Relaxed structures: β-Al0.5In0.5GaO3/β-Al1.5In0.25Ga0.25O3 on β-Ga2O3(001)

Each layer is strained to the substrate's lattice, and an alloy is one ordered cell. In a superlattice, the layers' middles were held while the interfaces relaxed.

A superlattice of the two layers (Al20Ga13In7O60), relaxed in r2SCAN:
100
Lattice="12.254 0 0 0 3.039 0 5.638 0 28.3853" pbc="T T T"
O 1.761 0 0.637
O 8.032 1.52 0.552
Ga 4.615 1.52 1.048
Ga 10.915 0 1.258
O 5.56 0 1.474
O 11.895 1.52 1.509
Al 1.439 1.52 1.776
In 7.652 0 1.915
O 3.277 1.52 2.33
O 9.696 0 2.677
O 1.232 0 3.15
O 7.662 1.52 3.458
In 3.268 0 3.88
Al 9.512 1.52 4.072
O 5.332 0 4.363
O 11.321 1.52 4.35
Ga 12.309 0 4.633
Ga 6.308 1.52 4.7
O 9.196 0 5.178
O 2.761 1.52 5.222
O 6.855 1.52 6.414
O 12.674 0 6.458
Ga 3.308 1.52 6.935
Ga 9.561 0 7.002
O 4.287 0 7.282
O 10.543 1.52 7.275
Al 12.342 1.52 7.57
In 6.366 0 7.75
O 1.949 1.52 8.172
O 8.401 0 8.499
O 12.15 0 8.955
O 6.348 1.52 9.282
In 1.931 0 9.704
Al 8.208 1.52 9.883
O 4.009 0 10.172
O 10.007 1.52 10.179
Ga 11.002 0 10.473
Ga 4.982 1.52 10.514
O 7.898 0 11.004
O 13.654 1.52 11.046
O 5.569 1.52 12.211
O 11.385 0 12.315
Ga 8.272 0 12.822
Ga 14.169 1.52 12.792
O 2.945 0 13.009
O 9.268 1.52 13.131
Al 11.081 1.52 13.442
In 5.023 0 13.524
O 12.878 1.52 14.131
O 7.075 0 14.298
O 10.934 0 14.882
O 4.943 1.52 15.051
Al 12.744 0 15.498
O 14.637 0 15.721
Al 6.906 1.52 15.667
O 8.767 1.52 15.923
Ga 3.376 1.52 16.065
Al 9.654 0 16.174
O 12.518 1.52 16.633
O 6.648 0 16.792
O 4.029 1.52 17.742
O 10.056 0 17.917
Al 12.888 1.52 18.363
Al 7.048 0 18.519
O 13.787 0 18.631
O 7.945 1.52 18.782
In 15.932 0 19.087
Al 9.788 1.52 19.059
O 11.615 1.52 19.655
O 5.786 0 19.825
O 9.645 0 20.465
O 15.901 1.52 20.61
Al 11.469 0 21.043
Al 5.593 1.52 21.216
O 13.348 0 21.308
O 7.46 1.52 21.485
Ga 14.336 1.52 21.629
Al 8.348 0 21.74
O 11.224 1.52 22.17
O 5.337 0 22.331
O 15.002 1.52 23.296
O 8.744 0 23.469
Al 11.563 1.52 23.904
Al 5.719 0 24.062
O 12.449 0 24.181
O 6.614 1.52 24.321
In 14.592 0 24.629
Al 8.451 1.52 24.597
O 10.291 1.52 25.188
O 16.705 0 25.354
O 8.314 0 26.001
O 14.557 1.52 26.156
Al 10.161 0 26.543
Al 16.511 1.52 26.739
O 12.038 0 26.904
O 6.121 1.52 27.029
Ga 13.04 1.52 27.245
Al 7.015 0 27.293
O 9.899 1.52 27.654
O 16.209 0 27.826
